Relaxed structures: P4/nmm ThOTe(001) on Fm-3m LiF(100)

1 cell of ThOTe(001) on 2 of LiF(100), with [010] along [001]; the film is strained by −4.0% and −4.0% in the plane and +8.5% along its normal. The learned potential PET-MAD placed the film on the substrate, for up to three pairs of terminations. DFT then relaxed up to 6 Å on each side of the interface, with the rest of the substrate held and the rest of the film rigid, and the same atoms of each slab alone.

The interface (18 F, 18 Li, 6 O, 6 Te and 6 Th atoms), relaxed in r2SCAN+rVV10:
54
Lattice="2.8046 2.8046 0 -2.8046 2.8046 0 0 0 56" pbc="T T F"
F -1.398 1.402 7.244
F -1.398 4.207 7.244
Li -2.803 2.803 7.327
Li 0.001 2.803 7.327
Li -1.398 1.404 9.26
F -2.802 2.804 9.271
F 0.003 2.804 9.271
Li -1.398 4.209 9.26
Li 0 0 11.26
F -1.402 1.402 11.26
F 1.402 1.402 11.26
Li 0 2.805 11.26
F 0 0 13.243
Li -1.402 1.402 13.243
Li 1.402 1.402 13.243
F 0 2.805 13.243
Li 0 0 15.226
F -1.402 1.402 15.226
F 1.402 1.402 15.226
Li 0 2.805 15.226
F 0 0 17.21
Li -1.402 1.402 17.21
Li 1.402 1.402 17.21
F 0 2.805 17.21
F 1.402 1.402 19.193
Li -0.001 2.804 19.191
Li 2.804 2.804 19.192
F 1.402 4.207 19.193
Li 1.401 1.402 21.183
F -0.001 2.804 21.17
F 2.804 2.804 21.173
Li 1.401 4.206 21.182
Li -0.001 2.804 23.11
Li 2.804 2.804 23.128
F 1.401 1.401 23.175
F 1.402 4.206 23.175
Te -0.005 5.577 26.327
Th -0.005 2.772 27.99
O -1.407 4.175 29.33
O 1.397 4.175 29.33
Th -0.005 5.577 30.672
Te -0.005 2.772 32.295
Te -0.008 5.575 34.723
Th -0.008 2.769 36.327
O -1.408 4.176 37.666
O 1.396 4.173 37.667
Th -0.005 5.577 39.008
Te -0.005 2.772 40.61
Te -0.008 5.575 43.038
Th -0.01 2.77 44.651
O -1.407 4.173 45.981
O 1.397 4.173 45.98
Th -0.007 5.573 47.314
Te -0.006 2.769 48.936

The strained slab of P4/nmm ThOTe(001) alone (6 O, 6 Te and 6 Th atoms), relaxed in r2SCAN+rVV10:
18
Lattice="2.8046 2.8046 0 -2.8046 2.8046 0 0 0 35.84" pbc="T T F"
Te -0.006 5.571 6.574
Th -0.007 2.767 8.241
O -1.409 4.169 9.582
O 1.396 4.169 9.581
Th -0.007 5.571 10.925
Te -0.006 2.767 12.55
Te -0.01 5.57 14.977
Th -0.009 2.764 16.582
O -1.41 4.17 17.92
O 1.394 4.168 17.921
Th -0.006 5.572 19.262
Te -0.006 2.767 20.864
Te -0.01 5.57 23.292
Th -0.012 2.765 24.906
O -1.409 4.167 26.235
O 1.396 4.168 26.235
Th -0.009 5.567 27.569
Te -0.007 2.764 29.19
